Relaxed surfaces of Na3CdO4 (P-6m2)

Miller indices refer to the conventional cell with roughly a = 3.6 Å, c = 17.7 Å. A slab's termination, or an adsorbate's site, needn't be the most stable one. Unless it was free, the lattice is the bulk crystal's, which may come from another functional.

A (0001) slab (4 Cd, 12 Na and 16 O atoms), relaxed in r2SCAN+rVV10:
32
Lattice="3.5787 0 0 0 6.1984 0 0 0 32.6445" pbc="T T F"
Na 1.789 1.098 7.814
O 0 0.078 8.652
O 1.789 2.995 8.877
Na 1.789 5.071 9.401
Na 0 2.118 9.726
O 0 6.187 10.193
O 1.789 3.101 10.415
Cd 1.789 1.022 11.908
Cd 0 4.149 11.893
O 0 2.061 12.752
O 1.789 5.172 12.761
Na 0 0.007 14.247
Na 1.789 3.094 14.236
O 0 4.132 15.543
O 1.789 1.035 15.551
Na 0 2.067 16.325
Na 1.789 5.166 16.319
O 1.789 1.033 17.102
O 0 4.134 17.094
Na 1.789 3.106 18.397
Na 0 6.193 18.409
O 0 2.073 19.884
O 1.789 5.16 19.893
Cd 0 4.121 20.737
Cd 1.789 1.049 20.752
O 0 0.002 22.229
O 1.789 3.087 22.452
Na 1.789 5.217 22.919
Na 0 1.972 23.244
O 0 6.094 23.767
O 1.789 3.177 23.993
Na 0 4.198 24.831

A (0001) slab (2 Cd, 6 Na and 8 O atoms), relaxed in r2SCAN+rVV10 with the first 8 atoms held:
16
Lattice="3.5787 0 0 -1.7893 3.0992 0 0 0 31.061" pbc="T T F"
O 0 0 11.695
Na 0 2.066 12.533
O 0 0 13.245
Cd 1.789 1.033 14.828
O 0 2.066 15.68
Na 0 0 17.163
O 1.789 1.033 18.465
Na 0 2.066 19.24
O 0 0 7.545
Na 0 2.066 7.774
O 0 0 8.984
Na 1.789 1.033 10.265
O 1.789 1.033 20.024
Na 0 0 21.287
O 0 2.066 22.86
Cd 1.789 1.033 23.645

A (10-10) slab (8 Cd, 24 Na and 32 O atoms), relaxed in r2SCAN+rVV10 with the first 32 atoms held:
64
Lattice="3.5787 0 0 0 17.8245 0 0 0 30.316" pbc="T T F"
Na 0 2.076 12.575
O 0 5.995 12.575
O 0 7.545 12.575
O 0 10.28 12.575
O 0 11.83 12.575
Na 0 15.748 12.575
Na 1.789 0 13.608
O 1.789 3.559 13.608
Na 1.789 6.707 13.608
Na 1.789 11.117 13.608
O 1.789 14.265 13.608
O 0 0.775 14.641
Cd 0 4.411 14.641
Na 0 8.912 14.641
Cd 0 13.413 14.641
O 0 17.049 14.641
Na 1.789 2.076 15.675
O 1.789 5.995 15.675
O 1.789 7.545 15.675
O 1.789 10.28 15.675
O 1.789 11.83 15.675
Na 1.789 15.748 15.675
Na 0 0 16.708
O 0 3.559 16.708
Na 0 6.707 16.708
Na 0 11.117 16.708
O 0 14.265 16.708
O 1.789 0.775 17.741
Cd 1.789 4.411 17.741
Na 1.789 8.912 17.741
Cd 1.789 13.413 17.741
O 1.789 17.049 17.741
Na 1.789 0 7.325
O 0 0.77 8.339
O 0 17.055 8.339
Na 1.789 2.278 9.636
Na 1.789 15.546 9.636
Na 0 0 10.42
O 0 3.516 10.696
O 0 14.308 10.696
O 1.789 0.756 11.523
O 1.789 17.069 11.523
Cd 1.789 4.481 11.558
Cd 1.789 13.344 11.558
Na 1.789 8.912 11.731
Na 0 1.962 18.688
Na 0 15.863 18.688
O 0 6.033 18.808
O 0 7.584 18.845
O 0 10.241 18.845
O 0 11.791 18.808
O 1.789 3.536 19.805
O 1.789 14.289 19.805
Na 1.789 6.781 19.865
Na 1.789 11.044 19.865
Cd 0 4.448 20.615
Cd 0 13.376 20.615
Na 0 8.912 21.064
O 1.789 5.815 21.876
O 1.789 12.009 21.876
O 1.789 7.389 22.035
O 1.789 10.436 22.035
Na 0 6.502 22.997
Na 0 11.323 22.997

A (10-11) slab (8 Cd, 24 Na and 32 O atoms), relaxed in r2SCAN+rVV10 with the first 27 atoms held:
64
Lattice="3.5787 0 0 1.7893 18.092 0 0 0 28.938" pbc="T T F"
Na 1.789 14.984 12.143
Cd 1.789 3.461 12.237
Na 3.579 10.245 12.368
Na 3.579 0.984 12.855
O 3.579 13.346 12.907
Na 1.789 7.896 13.008
O 3.579 4.844 13.526
Na 3.579 16.853 13.517
O 3.579 6.372 13.791
Cd 1.789 12.33 13.779
O 1.789 2.268 14.127
O 3.579 9.066 14.26
O 1.789 15.913 14.402
O 3.579 10.593 14.525
Na 1.789 5.369 14.666
O 1.789 17.44 14.667
Na 3.579 14.454 15.197
Cd 3.579 2.93 15.29
Na 1.789 9.714 15.421
Na 1.789 0.453 15.908
O 1.789 12.815 15.96
Na 3.579 7.365 16.061
O 1.789 4.314 16.579
Na 1.789 16.322 16.57
O 1.789 5.841 16.845
Cd 3.579 11.799 16.832
O 3.579 1.737 17.18
Na 3.579 17.935 7.321
O 1.789 17.023 8.205
O 3.579 0.457 8.468
Na 3.579 15.322 9.226
O 1.789 6.753 9.64
Na 1.789 1.665 9.875
Na 3.579 8.288 10.129
O 1.789 13.903 10.06
Na 1.789 17.412 10.386
Na 3.579 5.317 10.544
Cd 3.579 12.786 10.707
O 3.579 2.958 11.055
O 1.789 6.68 11.058
O 1.789 9.607 11.167
O 1.789 11.099 11.349
O 3.579 16.518 11.341
O 3.579 18.028 11.6
O 1.789 8.515 17.384
O 3.579 15.367 17.518
O 1.789 10.045 17.606
Na 3.579 4.875 17.747
O 3.579 16.862 17.798
Na 1.789 14.066 18.23
Cd 1.789 2.46 18.256
Na 3.579 9.129 18.525
Na 1.789 17.95 18.861
O 3.579 12.329 19.017
Na 1.789 6.833 19.235
Cd 1.789 11.286 19.647
O 3.579 3.907 19.725
O 3.579 5.425 19.983
O 1.789 1.214 20.091
O 3.579 8.284 20.573
O 3.579 9.834 20.677
Na 1.789 4.448 20.982
Cd 3.579 1.884 21.15
Na 1.789 8.888 21.692

A (11-28) slab (16 Cd, 48 Na and 64 O atoms), relaxed in r2SCAN+rVV10:
128
Lattice="6.1984 0 0 0 22.861 0 0 0 25.7088" pbc="T T F"
O 2.729 7.133 7.381
O 3.106 11.419 7.37
O 3.853 19.893 7.383
Na 5.246 11.813 7.468
Na 4.876 6.186 7.567
Na 1.781 20.461 7.615
O 2.48 2.608 7.693
Na 3.439 0.446 8.015
Na 3.771 9.123 7.959
Na 2.882 17.759 8.157
O 3.866 21.102 8.273
Cd 4.314 3.207 8.389
Na 2.001 5.058 8.416
O 3.116 12.523 8.404
Cd 3.845 14.642 8.356
O 6.052 4.538 8.672
O 6.044 10.128 8.661
O 2.042 15.602 8.662
O 3.246 6.951 8.793
O 1 18.798 8.869
O 5.336 1.385 9.049
Na 1.918 10.785 9.114
Na 5.112 19.415 9.102
Na 1.208 7.85 9.227
Cd 1.167 2.175 9.332
Cd 1.127 13.675 9.405
O 6.133 5.811 9.507
O 6.052 11.422 9.525
Na 0.128 16.634 9.525
Na 6.079 22.131 9.502
O 0.982 20.091 9.699
O 5.308 14.418 9.863
O 3.057 9.2 10.182
O 4.124 17.691 10.192
O 2.189 0.414 10.307
O 3.106 3.733 10.352
Na 5.16 9.685 10.626
Na 3.075 21.086 10.559
Na 4.181 6.847 10.716
Cd 4.164 12.524 10.702
Na 5.298 4.187 10.824
Na 2.063 18.415 10.764
Cd 4.193 1.162 10.95
Na 3.035 15.623 10.991
O 3.039 10.441 11.118
O 4.175 18.951 11.097
O 2.151 13.393 11.337
O 3.238 4.809 11.428
O 0.053 7.954 11.548
O 1.055 16.647 11.715
O 5.249 22.182 11.667
O 0.043 2.391 11.757
Na 1.216 5.827 12.041
Na 2.125 8.63 12.046
Cd 1.094 11.56 12.121
Na 5.167 17.254 12.095
Na 6.179 20.004 12.052
Cd 1.096 0.075 12.215
Na 2.143 3.029 12.193
Na 0.016 14.454 12.261
O 0.041 9.188 12.489
O 5.248 12.259 12.642
O 1.045 17.877 12.646
O 0.08 3.605 12.712
O 3.179 6.932 12.996
O 4.144 15.52 13.063
O 2.148 21.139 13.067
O 3.14 1.349 13.22
Na 3.115 18.943 13.448
Na 5.242 7.507 13.516
Cd 4.195 10.462 13.494
Na 2.068 16.144 13.614
Cd 4.193 21.838 13.588
Na 5.224 1.906 13.663
Na 4.315 4.71 13.668
Na 3.08 13.393 13.657
O 3.142 8.146 13.952
O 2.149 11.215 14.042
O 4.154 16.75 13.994
O 3.152 2.582 14.161
O 0.139 5.727 14.28
O 5.25 20.004 14.371
O 6.138 0.095 14.59
O 1.076 14.446 14.612
Na 6.134 17.774 14.718
Cd 1.094 9.375 14.759
Na 2.199 6.349 14.884
Na 5.162 14.983 14.944
Na 1.082 3.689 14.993
Cd 1.065 20.874 15.007
Na 2.061 0.851 15.082
Na 6.174 12.311 15.15
O 0.007 6.804 15.356
O 5.288 10.123 15.401
O 6.156 1.336 15.527
O 1.025 15.706 15.517
O 2.208 18.979 15.845
O 4.082 13.307 16.01
O 3.034 4.725 16.202
Na 2.979 11.267 16.207
Na 3.228 16.763 16.184
O 2.953 21.976 16.184
Cd 4.226 19.723 16.304
Cd 4.267 8.361 16.377
Na 4.307 2.687 16.482
Na 2.013 13.982 16.607
Na 5.017 22.612 16.595
O 2.237 9.151 16.66
O 4.099 14.6 16.84
O 0.147 3.586 16.915
O 2.945 0.408 17.048
O 2.953 5.998 17.037
O 5.141 17.795 17.047
Na 5.1 5.478 17.293
Cd 1.215 7.329 17.32
O 0.017 20.874 17.305
O 0.767 12.296 17.435
Cd 0.746 18.755 17.353
Na 5.981 15.638 17.551
Na 0.34 10.091 17.694
Na 0.672 1.414 17.75
O 5.579 7.929 18.016
Na 1.777 4.35 18.142
Na 4.88 12.937 18.094
Na 2.147 21.584 18.241
O 5.829 3.404 18.328
O 0.754 13.505 18.326
O 0.006 21.978 18.339

A (0001) slab (6 Cd, 18 Na and 24 O atoms), relaxed in r2SCAN+rVV10 with the first 27 atoms held:
48
Lattice="6.1984 0 0 3.0992 5.368 0 0 0 32.6445" pbc="T T F"
O 0 0 11.695
O 3.099 1.789 11.695
O 6.198 3.579 11.695
Na 2.066 0 12.533
Na 5.165 1.789 12.533
Na 2.066 3.579 12.533
O 0 0 13.245
O 3.099 1.789 13.245
O 6.198 3.579 13.245
Cd 4.132 0 14.828
Cd 1.033 1.789 14.828
Cd 4.132 3.579 14.828
O 2.066 0 15.68
O 5.165 1.789 15.68
O 2.066 3.579 15.68
Na 0 0 17.163
Na 3.099 1.789 17.163
Na 6.198 3.579 17.163
O 4.132 0 18.465
O 1.033 1.789 18.465
O 4.132 3.579 18.465
Na 2.066 0 19.24
Na 5.165 1.789 19.24
Na 2.066 3.579 19.24
O 4.132 0 20.015
O 1.033 1.789 20.015
O 4.132 3.579 20.015
O 0 0 7.483
O 3.099 1.789 7.483
Na 5.255 1.944 7.834
Na 8.086 3.579 7.834
Na 5.255 5.213 7.834
O 0 0 8.905
O 3.099 1.789 8.905
O 6.198 3.579 8.937
Na 7.176 1.886 10.241
Na 4.244 3.579 10.241
Na 7.176 5.271 10.241
Na 6.198 3.579 21.298
Na 0 0 21.431
Na 3.099 1.789 21.431
O 1.938 0.223 22.822
O 5.037 1.567 22.822
O 2.323 3.579 22.822
Cd 7.152 1.927 23.695
Cd 4.291 3.579 23.695
Cd 7.152 5.23 23.695
O 6.198 3.579 24.682
